Relaxed crystal structures

ZrCoSn (P-62m), no spin, relaxed in r2SCAN:
{"group": "P-62m", "cell": {"a": 7.084, "c": 3.606}, "sites": [["Zr", "3f", 0.398, 0, 0], ["Sn", "3g", 0.7354, 0, 0.5], ["Co", "1a", 0, 0, 0], ["Co", "2d", "1/3", "2/3", 0.5]]}

Zr3Ni2PtAl3 (P-62m), relaxed in r2SCAN:
{"group": "P-62m", "cell": {"a": 6.615, "c": 3.924}, "sites": [["Zr", "3f", 0.4237, 0, 0], ["Al", "3g", 0.7475, 0, 0.5], ["Pt", "1a", 0, 0, 0], ["Ni", "2d", "1/3", "2/3", 0.5]]}

Zr3Ni2PdAl3 (P-62m), relaxed in r2SCAN:
{"group": "P-62m", "cell": {"a": 6.968, "c": 3.534}, "sites": [["Zr", "3f", 0.4133, 0, 0], ["Al", "3g", 0.7393, 0, 0.5], ["Pd", "1a", 0, 0, 0], ["Ni", "2d", "1/3", "2/3", 0.5]]}

Zr3Ni2RhAl3 (P-62m), relaxed in r2SCAN:
{"group": "P-62m", "cell": {"a": 6.873, "c": 3.601}, "sites": [["Zr", "3f", 0.4143, 0, 0], ["Al", "3g", 0.7444, 0, 0.5], ["Rh", "1a", 0, 0, 0], ["Ni", "2d", "1/3", "2/3", 0.5]]}

Zr3Ni2AuAl3 (P-62m), relaxed in r2SCAN:
{"group": "P-62m", "cell": {"a": 6.66, "c": 3.939}, "sites": [["Zr", "3f", 0.4266, 0, 0], ["Al", "3g", 0.7413, 0, 0.5], ["Au", "1a", 0, 0, 0], ["Ni", "2d", "1/3", "2/3", 0.5]]}

Zr3Ni2PtGa3 (P-62m), relaxed in r2SCAN:
{"group": "P-62m", "cell": {"a": 6.935, "c": 3.524}, "sites": [["Zr", "3f", 0.4047, 0, 0], ["Ga", "3g", 0.7267, 0, 0.5], ["Pt", "1a", 0, 0, 0], ["Ni", "2d", "1/3", "2/3", 0.5]]}

Zr3Ni2CuAl3 (P-62m), relaxed in r2SCAN:
{"group": "P-62m", "cell": {"a": 6.832, "c": 3.581}, "sites": [["Zr", "3f", 0.4117, 0, 0], ["Al", "3g", 0.75, 0, 0.5], ["Cu", "1a", 0, 0, 0], ["Ni", "2d", "1/3", "2/3", 0.5]]}

Zr3Ni2CuGa3 (P-62m), relaxed in r2SCAN:
{"group": "P-62m", "cell": {"a": 6.741, "c": 3.607}, "sites": [["Zr", "3f", 0.4115, 0, 0], ["Ga", "3g", 0.7441, 0, 0.5], ["Cu", "1a", 0, 0, 0], ["Ni", "2d", "1/3", "2/3", 0.5]]}

Zr3Pd2CuAl3 (P-62m), relaxed in r2SCAN:
{"group": "P-62m", "cell": {"a": 7.085, "c": 3.586}, "sites": [["Zr", "3f", 0.3997, 0, 0], ["Al", "3g", 0.7536, 0, 0.5], ["Cu", "1a", 0, 0, 0], ["Pd", "2d", "1/3", "2/3", 0.5]]}

Zr3Pt2CuAl3 (P-62m), relaxed in r2SCAN:
{"group": "P-62m", "cell": {"a": 6.949, "c": 3.74}, "sites": [["Zr", "3f", 0.406, 0, 0], ["Al", "3g", 0.7573, 0, 0.5], ["Cu", "1a", 0, 0, 0], ["Pt", "2d", "1/3", "2/3", 0.5]]}

Zr3Pd2CuGa3 (P-62m), relaxed in r2SCAN:
{"group": "P-62m", "cell": {"a": 7.099, "c": 3.52}, "sites": [["Zr", "3f", 0.3929, 0, 0], ["Ga", "3g", 0.7447, 0, 0.5], ["Cu", "1a", 0, 0, 0], ["Pd", "2d", "1/3", "2/3", 0.5]]}
